Relaxed structures: amorphous SiO2/HfO2 with an oxide layer of 50% B and 50% Ta

Each slab has the added oxide between SiO2 below and HfO2 above. Learned potentials melted, quenched and relaxed it. DFT then relaxed only its middle, for up to 12 steps.

A slab (B4Hf24O112Si24Ta4), relaxed in r2SCAN:
168
Lattice="10.5 0 0 0 10.5 0 0 0 29" pbc="T T F"
O 4.05 3.231 5.097
O 6.595 4.036 5.169
O 1.349 4.02 5.349
O 7.47 6.649 5.36
O 6.12 1.372 5.506
O 5.039 7.69 5.515
O 3.249 5.728 5.579
Si 5.555 2.891 5.681
O 6.96 9.418 5.716
Si 2.902 4.169 5.829
O 9.084 4.483 5.768
Si 7.578 5.099 5.933
Si 6.583 7.89 5.996
O 8.576 0.774 6.188
Si 0.034 3.964 6.333
Si 3.808 7.034 6.343
Si 7.029 0.372 6.442
O 2.605 8.134 6.453
O 0.008 2.388 6.721
O 0.534 10.145 6.685
Si 9.966 0.881 6.998
O 5.448 2.96 7.288
Si 1.488 8.949 7.339
O 2.979 3.756 7.42
O 0.316 5.029 7.525
O 6.995 5.216 7.469
O 6.71 7.757 7.62
O 4.504 6.445 7.717
O 0.514 7.755 7.895
O 6.599 0.377 8.067
Si 4.164 3.02 8.245
Si 6.077 6.374 8.187
O 2.411 9.719 8.425
O 9.461 0.794 8.527
Si 0.559 6.25 8.536
O 3.743 1.508 8.653
O 2.009 5.991 9.191
Si 2.63 0.538 9.362
O 4.759 3.78 9.548
O 1.288 1.419 9.571
O 9.887 6.202 9.633
Si 6.386 0.176 9.673
Si 10.194 1.363 9.884
O 5.302 9.472 9.874
O 9.617 2.806 10.341
O 5.904 1.561 10.403
O 7.74 10.271 10.434
O 3.322 7.724 10.531
O 7.223 3.869 10.569
Si 5.768 3.155 10.685
Si 2.473 6.353 10.702
O 3.11 10.407 10.781
Si 4.088 9.107 10.911
O 9.932 0.335 11.098
Si 10.058 6.293 11.25
Si 8.618 3.579 11.389
O 3.269 5.13 11.353
B 8.701 10.331 11.406
O 1.131 6.435 11.591
O 9.323 4.974 11.833
O 9.476 7.678 11.758
O 5.124 3.524 12.138
O 7.017 7.777 12.174
O 4.641 8.843 12.393
Si 4.259 4.841 12.593
O 8.223 2.7 12.688
O 5.176 6.161 12.675
O 8.504 9.857 12.669
Si 8.417 8.237 12.835
Si 5.624 7.675 12.97
O 3.54 4.651 14.028
O 8.71 7.696 14.295
O 5.922 7.976 14.504
Hf 7.739 2.271 14.588
O 3.29 7.218 14.752
O 3.467 0.02 15.149
O 6.965 0.489 15.18
O 1.254 1.097 15.159
Si 3.663 5.732 15.267
O 9.346 1.203 15.436
B 0.154 1.841 15.366
O 0.145 3.179 15.353
O 5.985 2.772 15.56
O 0.506 8.207 15.579
O 10.038 5.443 15.71
O 5.263 5.755 15.699
O 8.326 3.736 15.805
Hf 2.385 8.702 15.761
B 2.45 0.861 15.924
B 9.827 4.074 16.14
Ta 9.471 7.15 16.056
Hf 5.097 0.806 16.249
Ta 6.125 7.622 16.356
O 3.225 1.968 16.478
O 7.567 6.259 16.525
O 2.862 5.424 16.618
O 7.913 8.683 16.606
O 5.368 9.323 16.638
Hf 6.528 4.4 16.727
Ta 8.244 0.048 16.761
O 2.071 10.374 16.969
O 10.049 3.906 17.549
O 2.908 8.036 17.557
O 6.899 0.845 17.748
O 9.66 0.251 17.913
O 9.813 7.359 17.886
O 5.244 6.966 17.99
O 4.928 3.924 18.052
O 4.439 0.692 18.287
Hf 3.174 2.518 18.515
O 7.494 4.06 18.477
Ta 3.068 5.871 18.526
Hf 2.856 9.703 18.752
O 2.272 4.223 18.888
O 1.837 1.195 19.207
Hf 9.307 4.026 19.291
O 1.692 6.706 19.361
Hf 10.433 7.577 19.749
O 6.753 9.227 19.7
O 1.234 9.253 19.722
Hf 5.858 0.531 19.818
Hf 10.497 0.464 19.753
Hf 5.876 3.989 19.898
Hf 5.829 7.472 19.909
O 4.201 5.829 20.136
O 6.791 2.211 20.175
O 9.557 2.242 20.172
O 4.239 2.408 20.233
O 6.783 5.815 20.201
O 9.515 5.786 20.221
O 4.206 9.237 20.193
O 9.355 9.288 20.289
O 0.093 0.531 21.901
O 5.345 0.53 21.907
O 0.091 4.028 21.903
O 5.342 4.026 21.908
O 0.089 7.526 21.896
O 5.34 7.524 21.902
O 2.815 0.529 22.102
O 8.062 0.525 22.098
O 2.812 4.027 22.102
O 8.061 4.025 22.101
O 2.808 7.527 22.091
O 8.059 7.526 22.09
Hf 3.928 2.279 22.392
Hf 9.177 2.276 22.385
Hf 3.925 5.779 22.386
Hf 9.175 5.777 22.38
Hf 3.926 9.276 22.383
Hf 9.175 9.276 22.378
Hf 1.339 0.526 23.489
Hf 6.59 0.523 23.492
Hf 1.337 4.027 23.491
Hf 6.589 4.025 23.493
Hf 1.337 7.526 23.483
Hf 6.589 7.524 23.486
O 0.04 2.279 23.863
O 2.482 2.277 23.916
O 5.291 2.279 23.872
O 7.734 2.273 23.912
O 0.038 5.782 23.859
O 2.481 5.779 23.91
O 5.29 5.779 23.863
O 7.734 5.777 23.907
O 0.041 9.277 23.853
O 2.483 9.274 23.908
O 5.292 9.275 23.858
O 7.735 9.272 23.908

A slab (B4Hf24O112Si24Ta4), relaxed in r2SCAN:
168
Lattice="10.5 0 0 0 10.5 0 0 0 29" pbc="T T F"
O 5.556 5.339 5.164
O 2.915 6.08 5.191
O 3.831 10.454 5.204
O 4.749 7.971 5.285
O 6.627 9.704 5.307
O 1.243 9.675 5.438
O 7.293 3.114 5.716
Si 4.431 6.442 5.67
O 9.223 9.119 5.706
Si 5.069 9.499 5.743
O 1.045 4.351 5.825
O 0.517 7.113 5.823
Si 2.395 0.167 6.002
O 1.891 1.73 6.056
O 9.864 2.401 6.128
Si 1.555 5.878 6.08
Si 6.113 4.17 6.162
Si 0.204 8.68 6.215
Si 7.862 9.688 6.384
Si 0.844 2.901 6.561
O 4.822 3.277 6.635
Si 8.362 2.306 6.694
O 8.015 0.734 6.873
O 4.457 6.346 7.284
O 5.171 9.845 7.342
O 6.718 4.893 7.501
O 2.683 10.059 7.488
O 7.599 8.615 7.599
O 1.917 5.953 7.662
O 0.293 8.938 7.822
Si 4.509 2.993 8.214
O 8.348 3.036 8.165
O 0.941 3.118 8.175
Si 3.371 5.82 8.346
Si 4.021 10.445 8.324
O 3.85 1.557 8.413
Si 7.117 3.914 8.745
O 3.652 4.265 8.764
O 5.891 2.923 9.067
Si 7.48 8.539 9.215
Si 10.465 8.719 9.397
O 8.999 7.959 9.618
O 3.771 6.553 9.681
O 6.05 7.859 9.681
Si 0.732 3.364 9.786
O 7.387 9.989 9.94
O 4.13 10.065 9.91
O 7.467 4.884 9.953
O 1.311 8.033 10.023
O 10.395 4.723 10.163
O 10.325 10.131 10.156
O 10.347 2.168 10.401
O 2.075 3.557 10.688
Si 4.883 7.188 10.662
O 3.766 1.986 10.949
Si 10.112 0.815 11.225
B 3.301 3.224 11.196
Si 4.259 0.515 11.275
Si 7.19 5.279 11.491
Si 1.941 7.674 11.496
Si 7.263 10.384 11.506
O 5.941 6.378 11.617
O 5.815 0.585 11.728
Si 10.296 5.33 11.671
O 3.63 7.739 11.653
O 8.588 0.768 11.832
O 4.064 4.072 11.911
O 1.033 6.373 11.898
O 8.707 5.728 11.991
O 6.489 4.021 12.225
O 0.707 0.727 12.424
O 3.312 0.017 12.482
O 7.214 9.086 12.502
O 1.436 8.735 12.596
B 5.194 4.081 12.735
O 0.208 4.233 12.826
Si 1.82 10.221 13.076
O 5.036 4.232 14.031
Ta 6.649 8.308 14.162
O 6.62 6.488 14.367
Ta 0.762 4.115 14.62
O 1.749 10.282 14.68
O 5.116 9.045 14.874
O 1.615 2.556 15.085
O 9.633 4.084 15.407
O 1.748 5.451 15.387
O 7.879 8.688 15.438
Hf 5.84 5.084 15.655
O 7.394 3.906 16.021
O 4.493 6.764 16.108
Hf 1.657 0.978 16.256
B 8.672 3.815 16.417
O 4.186 4.256 16.529
O 3.607 0.306 16.742
Hf 4.26 8.769 16.756
Ta 3.128 5.698 16.987
O 2.415 7.758 17.041
Hf 7.954 7.798 17.282
O 9.758 8.877 17.302
O 0.068 0.958 17.367
O 9.455 6.372 17.403
O 6.107 8.844 17.532
O 9.142 3.562 17.633
O 6.647 6.151 17.581
B 3.826 1.367 17.673
Hf 0.59 7.535 17.935
O 2.593 1.969 17.952
O 1.464 5.431 18.043
O 5.011 1.744 18.136
O 3.924 5.792 18.74
Hf 9.542 10.451 18.719
O 4.045 9.159 18.862
O 7.801 0.955 18.984
Hf 9.607 4.984 18.968
O 1.087 9.209 19.047
O 8.075 8.62 19.153
Hf 6.059 5.625 19.499
Hf 6.187 9.172 19.586
Hf 6.281 2.036 19.657
O 7.891 5.009 19.706
O 0.216 6.697 19.788
Hf 1.664 2.195 19.893
Hf 2.185 5.54 20.026
Ta 2.614 9.224 20.123
O 0.001 0.773 20.24
O 5.529 3.836 20.197
O 0.255 3.856 20.191
O 2.844 3.707 20.262
O 5.607 7.423 20.302
O 5.475 0.385 20.364
O 2.76 0.584 20.422
O 2.791 7.404 20.567
O 1.334 2.16 21.935
O 6.584 2.161 21.933
O 1.335 5.661 21.937
O 6.585 5.662 21.934
O 1.338 9.155 21.939
O 6.586 9.158 21.935
O 4.058 2.169 22.128
O 9.307 2.159 22.127
O 4.056 5.671 22.131
O 9.308 5.664 22.131
O 4.058 9.166 22.13
O 9.309 9.16 22.13
Hf 5.173 0.416 22.416
Hf 10.423 0.411 22.417
Hf 5.173 3.919 22.416
Hf 10.423 3.912 22.417
Hf 5.175 7.418 22.419
Hf 10.427 7.412 22.422
Hf 2.587 2.167 23.519
Hf 7.835 2.16 23.517
Hf 2.587 5.667 23.523
Hf 7.838 5.661 23.52
Hf 2.59 9.165 23.523
Hf 7.839 9.16 23.52
O 1.292 0.417 23.892
O 3.733 0.418 23.941
O 6.54 0.415 23.891
O 8.983 0.41 23.942
O 1.291 3.917 23.892
O 3.734 3.918 23.943
O 6.541 3.915 23.891
O 8.983 3.909 23.94
O 1.296 7.412 23.898
O 3.739 7.419 23.95
O 6.546 7.412 23.893
O 8.988 7.412 23.948

A slab (B4Hf24O112Si24Ta4), relaxed in r2SCAN:
168
Lattice="10.5 0 0 0 10.5 0 0 0 29" pbc="T T F"
O 7.792 6.409 5.238
O 5.131 6.697 5.346
O 9.318 0.576 5.351
O 4.4 3.028 5.428
O 6.5 4.325 5.391
O 0.735 9.336 5.375
O 9.634 3.344 5.522
O 1.735 3.892 5.613
O 2.828 7.731 5.635
O 7.236 1.981 5.677
O 10.344 5.91 5.729
Si 6.416 5.857 5.812
Si 8.843 1.992 6.012
Si 5.953 2.95 5.993
O 9.013 8.357 5.991
Si 0.259 4.372 6.132
Si 9.833 9.723 6.088
Si 9.035 6.769 6.193
Si 2.049 9.017 6.233
Si 3.193 3.701 6.341
O 2.794 10.474 6.34
Si 3.943 6.858 6.448
O 3.531 5.275 6.822
O 6.294 5.914 7.442
O 3.059 2.506 7.463
O 9.304 1.963 7.581
O 5.747 2.725 7.582
Si 2.815 0.906 7.693
O 4.352 7.884 7.685
O 1.593 8.544 7.715
O 9.842 10.011 7.688
O 0.318 4.396 7.76
O 8.743 6.346 7.766
Si 10.226 0.905 8.415
O 1.346 0.961 8.384
Si 7.461 5.685 8.544
O 3.918 0.04 8.578
O 7.516 4.09 8.861
Si 4.203 8.937 8.954
Si 6.284 3.074 9.069
Si 1.47 7.98 9.227
Si 0.415 4.969 9.295
O 1.249 6.369 9.255
O 5.598 8.883 9.77
O 9.73 0.711 9.922
O 2.932 8.387 9.851
O 6.797 1.821 9.966
O 5.256 3.954 9.996
O 7.331 6.422 9.967
O 0.218 8.659 9.984
O 1.165 3.796 10.138
O 9.581 5.211 10.227
O 8.187 9.2 10.657
Si 9.716 9.751 10.657
Si 6.593 9.095 11.035
Si 8.266 5.641 11.074
Si 6.664 1.514 11.585
Si 5.711 4.073 11.573
Si 1.505 3.421 11.674
O 7.305 4.457 11.653
O 6.185 10.494 11.747
O 1.556 1.825 11.944
O 2.985 3.994 11.963
O 5.568 2.567 12.15
O 6.366 7.904 12.115
O 10.365 10.073 12.09
O 8.598 6.575 12.348
O 8.021 1.767 12.472
O 4.9 5.157 12.465
O 0.512 4.17 12.735
B 3.564 4.963 12.7
Si 7.443 7.369 13.211
Ta 0.979 0.57 13.283
O 2.84 5.679 13.621
O 8.08 8.712 13.827
O 2.61 0.069 14.172
O 0.019 1.764 14.197
Ta 8.247 2.219 14.332
O 6.887 6.39 14.372
B 3.321 6.667 14.495
O 4.636 6.996 14.506
O 0.041 9.514 14.463
Ta 0.253 4.68 14.565
O 10.394 6.465 14.795
O 6.664 2.642 14.858
B 5.644 6.167 14.928
Si 8.947 9.527 14.88
O 9.138 3.87 15.014
O 8.36 0.487 15.156
O 2.44 7.29 15.278
B 3.06 10.153 15.435
Hf 0.715 8.072 15.78
O 4.342 10.091 15.847
O 1.474 4.259 15.87
O 5.363 5.227 15.869
O 9.094 8.76 16.301
O 1.97 9.758 16.251
O 6.939 0.519 17.656
Hf 5.475 4.477 17.683
Hf 5.119 9.96 17.735
O 7.063 3.206 17.844
O 10.38 5.6 17.789
O 7.195 5.716 17.834
O 0.669 8.138 17.755
O 3.249 0.678 17.884
O 10.391 3.044 17.917
O 3.53 3.589 17.871
O 6.744 8.539 17.87
O 0.01 0.119 18.012
Hf 1.545 4.291 17.952
Hf 8.482 9.765 18.043
O 3.49 8.635 18.054
Hf 8.738 4.481 18.321
Ta 1.823 9.857 18.314
O 5.023 5.98 18.973
O 1.956 5.949 19.149
Hf 6.901 1.828 19.34
Hf 0.057 6.99 19.337
Hf 6.94 7.124 19.291
O 5.162 0.708 19.415
Hf 10.416 1.7 19.424
Hf 3.517 2.055 19.366
Hf 3.552 7.238 19.456
O 8.621 0.677 19.57
O 8.804 8.419 19.57
O 8.794 5.925 19.74
O 1.731 0.678 19.755
O 1.7 3.206 19.768
O 5.273 3.223 19.808
O 8.724 3.182 19.886
O 5.276 8.354 19.931
O 1.716 8.509 19.884
O 3.49 2.051 21.503
O 6.991 2.052 21.505
O 10.493 2.05 21.503
O 3.493 7.303 21.495
O 6.994 7.303 21.497
O 10.493 7.302 21.495
O 3.49 4.577 21.69
O 6.991 4.579 21.693
O 10.493 4.577 21.693
O 3.498 9.83 21.692
O 6.996 9.831 21.689
O 10.492 9.829 21.693
Hf 1.741 3.46 21.985
Hf 5.24 3.463 21.983
Hf 8.741 3.462 21.984
Hf 1.745 8.714 21.976
Hf 5.246 8.714 21.976
Hf 8.743 8.714 21.979
Hf 3.495 0.798 23.086
Hf 6.995 0.798 23.086
Hf 10.493 0.797 23.087
Hf 10.494 6.05 23.08
Hf 3.492 6.05 23.078
Hf 6.993 6.051 23.08
O 1.741 7.343 23.448
O 1.74 2.09 23.461
O 5.238 2.095 23.459
O 8.745 2.093 23.459
O 1.743 4.901 23.51
O 5.24 4.905 23.505
O 8.742 4.903 23.508
O 5.243 7.346 23.45
O 8.745 7.344 23.452
O 1.746 10.148 23.506
O 8.741 10.149 23.511
O 5.248 10.151 23.508

A slab (B4Hf24O112Si24Ta4), relaxed in r2SCAN:
168
Lattice="10.5 0 0 0 10.5 0 0 0 29" pbc="T T F"
O 3.676 7.601 5.128
O 5.307 5.463 5.343
O 3.082 10.198 5.262
O 2.122 2.226 5.424
O 2.661 4.949 5.418
O 0.123 4.007 5.62
O 5.762 9.239 5.635
Si 3.829 6.07 5.725
Si 4.127 9.036 5.807
O 0.396 0.261 5.852
O 7.866 4.524 5.877
O 7.292 7.121 5.868
O 8.358 9.813 5.931
Si 1.979 0.696 6
O 8.884 2.026 5.978
Si 1.704 3.715 5.981
Si 6.698 5.622 6.224
Si 9.169 3.607 6.302
Si 7.172 8.71 6.301
Si 9.377 0.523 6.43
O 3.804 6.419 7.308
O 4.008 9.13 7.423
O 2.336 0.606 7.595
O 1.901 3.538 7.584
O 6.119 5.39 7.776
O 9.402 3.874 7.887
O 7.287 8.563 7.934
O 9.405 0.626 8.057
O 8.967 6.445 8.171
Si 3.455 10.267 8.419
Si 4.685 5.792 8.499
Si 9.754 5.168 8.792
O 0.86 5.498 8.844
Si 8.414 7.812 8.845
O 4.608 0.813 8.942
O 9.762 8.663 8.854
Si 2.029 4.321 8.96
O 3.618 4.696 9.144
Si 9.766 10.194 9.376
O 2.705 9.475 9.525
O 4.685 6.872 9.752
O 1.634 3.298 10.161
O 7.683 7.568 10.25
O 8.376 10.276 10.238
O 0.575 10.265 10.294
O 9.366 4.984 10.355
Si 4.867 1.409 10.45
O 5.45 2.933 10.517
O 6.616 5.199 10.777
O 1.315 7.647 10.788
Si 1.874 9.217 10.878
O 6.025 0.539 11.218
O 3.399 1.55 11.166
Si 4.34 7.415 11.25
Si 7.106 6.626 11.396
Si 7.627 0.389 11.495
Si 2.132 2.535 11.501
O 3.575 8.74 11.531
Si 5.891 4.026 11.613
B 1.556 6.679 11.656
O 8.429 1.774 11.753
Si 9.598 5.354 11.91
O 2.939 6.315 12.011
O 5.756 7.283 12.06
O 0.598 5.908 12.219
O 1.011 1.684 12.303
O 8.376 6.339 12.387
O 4.758 4.705 12.537
O 1.523 9.54 12.456
O 2.417 3.715 12.566
O 6.862 3.496 12.765
O 9.499 3.995 12.76
Si 8.337 2.896 12.888
O 7.844 10.018 12.871
Si 3.272 4.949 13.049
Ta 1.414 0.421 13.672
O 3.111 1.108 13.995
B 8.591 10.155 13.985
O 9.944 10.356 14.126
O 8.457 2.242 14.357
O 3.054 5.247 14.608
O 2.292 9.448 15.079
O 1.361 7.222 15.212
O 8.076 10.142 15.27
B 8.392 2.98 15.529
O 0.991 1.085 15.57
O 7.731 4.14 15.631
B 2.21 8.223 15.621
Hf 3.447 0.605 15.91
O 5.173 10.173 15.9
Ta 1.939 5.636 16.203
O 6.982 7.426 16.244
Ta 9.835 0.374 16.273
O 0.735 4.298 16.295
O 9.1 2.346 16.535
O 3.711 2.394 16.645
O 3.037 7.846 16.702
Hf 6.78 9.341 16.684
O 0.041 9.179 16.842
Hf 7.284 5.581 16.963
O 2.98 5.098 17.732
O 8.334 10.385 17.717
O 0.861 6.576 17.798
O 2.703 10.403 17.842
O 5.684 4.76 17.886
O 9.013 4.897 17.883
O 0.114 1.069 17.985
Hf 10.413 3.206 18.02
Hf 4.233 3.211 18.307
O 5.636 9.429 18.377
O 5.92 2.047 18.469
Ta 0.422 8.304 18.49
Hf 3.773 8.692 18.464
O 1.762 2.807 18.81
O 7.25 6.672 18.791
O 4.23 7.019 19.401
O 9.484 7.74 19.418
Hf 9.097 0.63 19.538
Hf 2.103 0.946 19.497
O 9.222 2.553 19.477
Hf 2.295 5.862 19.537
O 2.007 7.95 19.48
Hf 5.558 0.581 19.672
Hf 5.727 5.748 19.694
Hf 8.972 5.778 19.677
O 3.856 1.853 19.804
O 0.428 4.982 19.995
O 0.385 10.028 19.96
O 3.91 4.604 20.106
O 3.797 9.903 20.15
O 7.378 10.319 20.221
O 7.393 4.668 20.278
O 2.136 0.694 21.802
O 5.636 0.697 21.796
O 9.127 0.696 21.798
O 2.138 5.946 21.806
O 5.641 5.949 21.808
O 9.13 5.947 21.81
O 2.141 3.417 21.995
O 5.638 3.42 22
O 9.136 3.42 21.998
O 2.14 8.667 21.997
O 5.642 8.666 22
O 9.138 8.666 21.997
Hf 0.389 4.534 22.287
Hf 3.889 4.533 22.288
Hf 7.387 4.537 22.291
Hf 0.388 9.782 22.283
Hf 3.892 9.781 22.281
Hf 7.389 9.783 22.282
Hf 2.139 1.944 23.385
Hf 5.637 1.942 23.384
Hf 9.135 1.946 23.384
Hf 2.14 7.196 23.389
Hf 5.641 7.196 23.394
Hf 9.138 7.197 23.393
O 0.381 0.649 23.754
O 3.891 0.647 23.754
O 7.384 0.65 23.756
O 0.39 3.09 23.807
O 3.886 3.089 23.814
O 7.387 3.092 23.814
O 0.39 5.899 23.761
O 3.889 5.899 23.763
O 7.386 5.9 23.772
O 0.389 8.342 23.812
O 3.89 8.341 23.812
O 7.392 8.345 23.816

A slab (B4Hf24O112Si24Ta4), relaxed in r2SCAN:
168
Lattice="10.5 0 0 0 10.5 0 0 0 29" pbc="T T F"
O 2.317 4.683 5.125
O 4.77 3.497 5.319
O 10.159 4.002 5.288
O 4.715 6.122 5.396
O 7.372 3.883 5.677
Si 3.841 4.795 5.718
O 1.594 2.268 5.899
Si 1.159 3.825 5.914
O 6.919 7.622 5.929
O 6.469 1.469 6.151
Si 6.066 3.047 6.202
Si 8.874 3.632 6.239
O 2.811 0.039 6.271
O 8.157 9.908 6.272
Si 5.41 7.195 6.406
O 8.982 2.022 6.533
O 4.389 8.449 6.474
O 9.612 7.793 6.686
Si 7.846 0.887 6.828
Si 8.081 8.376 6.813
Si 2.26 1.358 7.048
Si 3.17 9.232 7.165
O 3.602 4.779 7.317
O 1.856 8.238 7.331
O 1.033 4.197 7.5
O 8.996 4.578 7.562
O 5.712 3.369 7.774
Si 0.318 7.854 7.807
O 3.384 2.216 7.86
O 5.585 6.609 7.921
O 1.217 0.791 8.15
Si 4.162 3.597 8.259
O 7.768 0.681 8.414
Si 10.361 4.846 8.415
O 7.567 8.204 8.373
O 3.718 9.927 8.541
O 0.245 6.421 8.58
O 10.392 9.069 8.783
Si 6.339 7.475 9.077
Si 0.675 10.358 9.361
O 5.657 0.95 9.683
Si 4.784 10.096 9.745
Si 7.221 1.332 9.784
O 5.533 8.667 9.808
O 7.574 2.921 9.882
O 3.911 3.661 9.873
O 9.892 4.367 9.896
O 10.191 0.921 10.038
O 6.822 6.445 10.172
O 1.684 9.641 10.454
Si 8.628 3.805 10.786
O 7.913 0.635 11.109
O 4.07 10.296 11.17
Si 9.416 1.191 11.426
Si 3.454 3.246 11.4
O 2.324 2.011 11.591
Si 2.79 9.462 11.634
O 7.829 4.84 11.742
O 9.321 2.755 11.792
Si 6.985 6.222 11.755
O 2.666 4.556 11.97
O 3.353 7.99 12.031
O 4.732 2.988 12.363
O 5.451 6.241 12.359
O 10.452 0.643 12.51
O 7.851 7.364 12.458
Si 1.473 1.183 12.725
O 2.143 10.175 12.954
Si 4.312 7.158 13.066
B 8.169 8.386 13.322
O 9.423 8.897 13.312
Si 2.421 4.841 13.543
O 0.836 4.828 13.804
O 3.236 6.237 13.888
O 1.437 1.94 14.097
O 7.237 8.888 14.197
Ta 5.211 2.967 14.294
O 4.983 7.985 14.295
O 5.737 1.233 14.399
O 3.264 3.798 14.463
B 10.386 5.569 14.496
Ta 0.495 8.712 14.516
O 0.108 6.919 14.563
O 6.75 3.883 14.665
B 6.025 8.794 14.802
O 9.256 5.081 15.014
O 2.296 8.45 14.996
O 9.822 2.494 15.132
B 0.647 2.311 15.175
O 5.759 9.466 15.943
Ta 8.444 3.611 16.056
O 10.43 9.318 16.07
O 4.648 2.613 16.223
Hf 3.189 7.076 16.187
O 1.396 2.494 16.299
O 1.848 5.523 16.251
O 7.588 2.002 16.405
Hf 5.922 0.951 16.485
Hf 2.983 3.87 16.642
O 4.437 5.371 16.56
O 9.732 3.778 17.55
O 7.279 4.431 17.514
O 4.591 7.709 17.596
O 2.024 7.524 17.776
O 1.851 0.265 17.86
O 9.978 7.328 17.943
O 7.145 10.471 17.89
O 9.869 0.493 18.003
O 7.045 7.516 18.004
O 4.685 0.328 18.055
Hf 5.846 5.849 18.072
Hf 0.667 5.642 18.247
Hf 0.406 9.215 18.182
Hf 0.683 2.075 18.317
O 1.904 3.889 18.282
Ta 5.818 9.126 18.421
Hf 3.07 0.216 19.433
Hf 8.308 3.845 19.419
O 4.437 5.785 19.389
Hf 8.427 0.529 19.451
Hf 3.218 7.307 19.523
Hf 8.549 7.295 19.455
O 9.594 5.475 19.56
O 9.49 9.14 19.638
O 9.649 2.289 19.669
O 7.125 2.156 19.829
O 7.074 5.617 19.839
O 4.41 9.043 19.761
O 1.794 9.128 19.849
O 1.908 1.824 19.879
O 1.67 6.022 19.873
O 6.987 9.115 19.942
O 2.991 0.378 21.562
O 8.242 0.371 21.57
O 2.989 3.879 21.566
O 8.24 3.876 21.569
O 2.985 7.387 21.564
O 8.237 7.375 21.568
O 0.466 0.378 21.757
O 5.717 0.377 21.762
O 0.464 3.879 21.758
O 5.716 3.878 21.763
O 0.461 7.38 21.757
O 5.712 7.378 21.76
Hf 1.582 2.129 22.047
Hf 1.578 5.631 22.048
Hf 1.581 9.129 22.046
Hf 6.832 2.127 22.055
Hf 6.829 5.63 22.054
Hf 6.83 9.127 22.053
Hf 4.244 0.376 23.147
Hf 9.499 0.375 23.149
Hf 4.241 7.379 23.148
Hf 9.494 7.377 23.15
Hf 4.244 3.877 23.15
Hf 9.496 3.876 23.151
O 2.953 2.13 23.519
O 8.205 2.129 23.525
O 2.949 5.633 23.519
O 8.203 5.63 23.524
O 2.952 9.134 23.519
O 8.203 9.127 23.526
O 0.145 2.126 23.57
O 5.393 2.127 23.576
O 0.143 5.628 23.573
O 5.39 5.628 23.576
O 0.145 9.128 23.573
O 5.392 9.126 23.575
